Relaxed structures: P63mc CdS(11-20) on Cmcm Al2TiO5(011)

2 cells of CdS(11-20) on 2 of Al2TiO5(011), with [1-100] along [100]; the film is strained by −0.1% and −0.8% in the plane and +0.6% along its normal. The learned potential PET-MAD placed the film on the substrate, for up to three pairs of terminations. DFT then relaxed up to 6 Å on each side of the interface, with the rest of the substrate held and the rest of the film rigid, and the same atoms of each slab alone.

The interface (48 Al, 36 Cd, 120 O, 36 S and 24 Ti atoms), relaxed in r2SCAN+rVV10:
264
Lattice="7.1802 0 0 0 13.4145 0 0 0 51.84" pbc="T T F"
O 1.794 4.045 6.656
O 5.385 4.045 6.656
O 3.587 6.418 6.998
O 7.177 6.418 6.998
Ti 3.589 4.654 7.156
Ti 7.179 4.654 7.156
Al 1.795 2.239 7.385
Al 5.385 2.239 7.385
O 0 2.455 7.403
O 3.59 2.455 7.403
O 1.794 0.435 7.571
O 5.384 0.435 7.571
Al 3.589 7.832 8.072
Al 7.179 7.832 8.072
O 3.589 9.707 8.123
O 7.179 9.707 8.123
O 1.793 8.042 8.351
O 5.383 8.042 8.351
Al 1.794 9.977 8.671
Al 5.384 9.977 8.671
O 3.589 4.511 8.94
O 7.179 4.511 8.94
O 1.795 2.381 9.24
O 5.385 2.381 9.24
Ti 1.794 0.113 9.284
Ti 5.384 0.113 9.284
O 1.794 11.673 9.347
O 5.384 11.673 9.347
Al -0.001 2.61 9.477
Al 3.59 2.61 9.477
O 0 0.663 9.917
O 3.59 0.663 9.917
O 0 7.181 9.93
O 3.59 7.181 9.93
Ti 1.796 7.689 10.468
Ti 5.386 7.689 10.468
O 1.794 9.512 10.465
O 5.384 9.512 10.465
Al 0 5.22 10.602
Al 3.59 5.22 10.602
O 1.795 5.596 10.821
O 5.385 5.596 10.821
O 0 3.41 11.095
O 3.59 3.41 11.095
Al 1.795 11.203 11.233
Al 5.385 11.203 11.233
O 0 11.371 11.644
O 3.59 11.371 11.644
O 1.794 13.104 11.571
O 5.384 13.104 11.571
Al 3.589 13.339 11.974
Al 7.179 13.339 11.974
O 1.795 7.673 12.262
O 5.385 7.673 12.262
O 0 5.478 12.534
O 3.59 5.478 12.534
Al 1.795 5.852 12.779
Al 5.385 5.852 12.779
O 0 1.543 12.859
O 3.59 1.543 12.859
Ti 0 3.376 12.909
Ti 3.59 3.376 12.909
O 1.795 10.405 13.241
O 5.385 10.405 13.241
O 1.795 3.897 13.448
O 5.385 3.897 13.448
Ti 0 10.926 13.78
Ti 3.59 10.926 13.78
O 0 12.759 13.83
O 3.59 12.759 13.83
Al 1.795 8.45 13.91
Al 5.385 8.45 13.91
O 0 8.825 14.156
O 3.59 8.825 14.156
O 1.795 6.629 14.427
O 5.385 6.629 14.427
Al 0 0.966 14.662
Al 3.59 0.966 14.662
O 1.795 1.199 15.044
O 5.385 1.199 15.044
O 0 2.931 14.997
O 3.59 2.931 14.997
Al 1.795 3.164 15.379
Al 5.385 3.164 15.379
O 0 10.915 15.614
O 3.59 10.915 15.614
O 1.795 8.72 15.885
O 5.385 8.72 15.885
Al 0 9.095 16.131
Al 3.59 9.095 16.131
O 1.795 4.785 16.211
O 5.385 4.785 16.211
Ti 1.795 6.619 16.261
Ti 5.385 6.619 16.261
O 0 0.233 16.593
O 3.59 0.233 16.593
O 0 7.14 16.8
O 3.59 7.14 16.8
Ti 1.795 0.754 17.132
Ti 5.385 0.754 17.132
O 1.795 2.587 17.182
O 5.385 2.587 17.182
Al 0 11.693 17.262
Al 3.59 11.693 17.262
O 1.795 12.067 17.507
O 5.385 12.067 17.507
O 0 9.872 17.779
O 3.59 9.872 17.779
Al 1.795 4.209 18.014
Al 5.385 4.209 18.014
O 1.795 6.174 18.349
O 5.385 6.174 18.349
O 0 4.442 18.396
O 3.59 4.442 18.396
Al 0 6.407 18.731
Al 3.59 6.407 18.731
O 1.795 0.744 18.966
O 5.385 0.744 18.966
O 0 11.963 19.237
O 3.59 11.963 19.237
Al 1.795 12.337 19.483
Al 5.385 12.337 19.483
O 0 8.028 19.563
O 3.59 8.028 19.563
Ti 0 9.861 19.612
Ti 3.59 9.861 19.612
O 1.795 3.476 19.945
O 5.385 3.476 19.945
O 1.795 10.383 20.151
O 5.385 10.383 20.151
Ti 0 3.997 20.484
Ti 3.59 3.997 20.484
O 0 5.83 20.534
O 3.59 5.83 20.534
Al 1.795 1.521 20.614
Al 5.385 1.521 20.614
O 0 1.895 20.859
O 3.59 1.895 20.859
O 1.8 13.112 21.115
O 5.381 13.105 21.123
Al 7.177 7.44 21.424
Al 3.59 7.454 21.395
O 3.594 9.411 21.738
O 7.179 9.404 21.748
O 1.803 7.675 21.812
O 5.374 7.678 21.833
Al 1.798 9.598 22.141
Al 5.385 9.588 22.156
O 0.023 3.962 22.316
O 3.575 3.996 22.301
O 1.795 1.771 22.569
O 5.386 1.783 22.575
Al 0 2.156 22.826
Al 3.591 2.167 22.781
O 1.814 11.277 22.895
O 5.377 11.252 22.93
Ti 1.814 13.113 22.921
Ti 5.375 13.091 22.924
O 7.165 6.748 23.41
O 3.603 0.195 23.457
O 7.175 0.189 23.458
O 3.602 6.724 23.509
Al 0.025 4.692 23.969
Al 3.564 4.773 23.952
Ti 1.77 7.257 24.047
O 1.807 9.111 24.003
Ti 5.404 7.244 24.087
O 5.393 9.082 24.066
O 5.411 5.025 24.152
O 1.772 5.075 24.216
O 3.544 2.891 24.412
O 0.02 2.852 24.507
Al 1.811 10.8 24.683
Al 5.394 10.788 24.733
O 1.811 12.743 24.995
O 5.385 12.694 25.043
O 0.029 11.057 25.193
O 3.586 11.033 25.252
Al 0.011 12.918 25.27
Al 3.59 12.903 25.372
O 1.581 7.084 25.794
O 3.588 5.009 25.903
O 5.528 6.943 25.886
Al 5.376 5.108 25.992
O 0.004 4.902 26.063
Ti 3.586 2.701 26.188
Al 1.818 5.254 26.179
O 3.66 0.964 26.337
O 7.159 0.875 26.392
Ti 7.162 2.69 26.359
O 5.324 3.346 26.591
O 1.84 3.301 26.736
Cd 7.088 7.343 27.563
S 6.545 9.665 28.112
S 2.324 12.488 28.299
S 1.892 6.04 28.495
Cd 0.135 0.093 28.753
S 6.854 2.511 28.916
Cd 1.614 10.219 28.913
Cd 1.763 3.713 29.2
S 5.707 6.139 30.234
Cd 5.595 9.982 30.418
Cd 3.356 13.368 30.41
Cd 3.305 6.746 30.517
S 5.741 12.548 30.477
S 3.339 2.514 30.645
S 3.169 9.267 30.573
Cd 5.553 3.703 30.695
Cd 6.78 6.721 32.473
S 6.799 9.275 32.546
S 2.084 12.672 32.537
Cd 6.837 0.041 32.565
S 6.824 2.587 32.609
Cd 2.022 3.39 32.648
S 2.034 5.925 32.564
Cd 1.997 10.143 32.653
Cd 3.246 0.032 34.656
S 3.258 2.578 34.655
Cd 5.651 3.385 34.654
S 5.654 5.932 34.655
Cd 3.246 6.739 34.656
S 3.258 9.285 34.655
Cd 5.651 10.093 34.654
S 5.654 12.639 34.655
Cd 6.836 0.032 36.744
S 6.848 2.578 36.742
Cd 2.06 3.385 36.742
S 2.063 5.932 36.742
Cd 6.836 6.739 36.744
S 6.848 9.285 36.742
Cd 2.06 10.093 36.742
S 2.063 12.639 36.742
Cd 3.246 0.032 38.831
S 3.258 2.578 38.829
Cd 5.651 3.385 38.829
S 5.654 5.932 38.83
Cd 3.246 6.739 38.831
S 3.258 9.285 38.829
Cd 5.651 10.093 38.829
S 5.654 12.639 38.83
Cd 6.871 0.066 40.864
S 6.822 2.608 40.937
Cd 2.04 3.418 40.864
S 2.089 5.961 40.942
Cd 6.871 6.773 40.864
S 6.822 9.316 40.937
Cd 2.04 10.126 40.864
S 2.089 12.668 40.942
S 3.214 2.606 42.964
S 5.697 5.959 42.963
S 3.214 9.314 42.964
S 5.697 12.666 42.963
Cd 3.29 0.046 43.076
Cd 5.624 3.399 43.07
Cd 3.29 6.754 43.076
Cd 5.624 10.106 43.07
Cd 0.076 0.367 44.58
Cd 1.657 3.719 44.586
Cd 0.076 7.074 44.58
Cd 1.657 10.426 44.586
S 6.713 2.67 45.204
S 2.199 6.022 45.207
S 6.713 9.377 45.204
S 2.199 12.73 45.207

The strained slab of P63mc CdS(11-20) alone (36 Cd and 36 S atoms), relaxed in r2SCAN+rVV10:
72
Lattice="7.1802 0 0 0 13.4145 0 0 0 30.24" pbc="T T F"
S 6.719 2.688 6.66
S 2.213 6.045 6.655
S 6.72 9.395 6.66
S 2.213 12.752 6.655
Cd 0.089 0.386 7.28
Cd 1.661 3.744 7.276
Cd 0.089 7.094 7.28
Cd 1.662 10.451 7.275
Cd 3.304 0.068 8.788
Cd 5.632 3.419 8.794
Cd 3.304 6.776 8.788
Cd 5.632 10.126 8.794
S 3.221 2.63 8.897
S 5.711 5.981 8.899
S 3.221 9.337 8.897
S 5.711 12.688 8.899
S 6.831 2.63 10.926
S 2.101 5.984 10.921
S 6.831 9.337 10.926
S 2.101 12.691 10.921
Cd 6.882 0.085 10.999
Cd 2.05 3.439 10.997
Cd 6.882 6.792 10.999
Cd 2.05 10.146 10.997
Cd 3.256 0.054 13.034
S 3.267 2.601 13.032
Cd 5.66 3.408 13.032
S 5.663 5.955 13.033
Cd 3.256 6.762 13.034
S 3.267 9.308 13.032
Cd 5.66 10.116 13.032
S 5.663 12.662 13.033
Cd 6.846 0.054 15.121
S 6.857 2.601 15.12
Cd 2.07 3.408 15.119
S 2.073 5.955 15.12
Cd 6.846 6.762 15.121
S 6.857 9.308 15.12
Cd 2.07 10.116 15.119
S 2.073 12.662 15.12
Cd 3.256 0.054 17.209
S 3.267 2.601 17.207
Cd 5.66 3.408 17.206
S 5.663 5.955 17.208
Cd 3.256 6.762 17.209
S 3.267 9.308 17.207
Cd 5.66 10.116 17.206
S 5.663 12.662 17.208
Cd 6.881 0.088 19.242
Cd 2.05 3.441 19.241
Cd 6.881 6.796 19.242
Cd 2.05 10.148 19.241
S 6.831 2.631 19.315
S 2.099 5.984 19.32
S 6.831 9.338 19.315
S 2.099 12.691 19.32
S 3.223 2.629 21.342
S 5.707 5.982 21.341
S 3.223 9.336 21.342
S 5.707 12.689 21.341
Cd 5.633 3.422 21.447
Cd 5.633 10.129 21.447
Cd 3.3 0.069 21.454
Cd 3.3 6.776 21.454
Cd 0.086 0.39 22.958
Cd 1.666 3.742 22.963
Cd 0.086 7.097 22.958
Cd 1.666 10.449 22.963
S 6.723 2.692 23.582
S 2.208 6.045 23.585
S 6.723 9.4 23.582
S 2.208 12.752 23.585
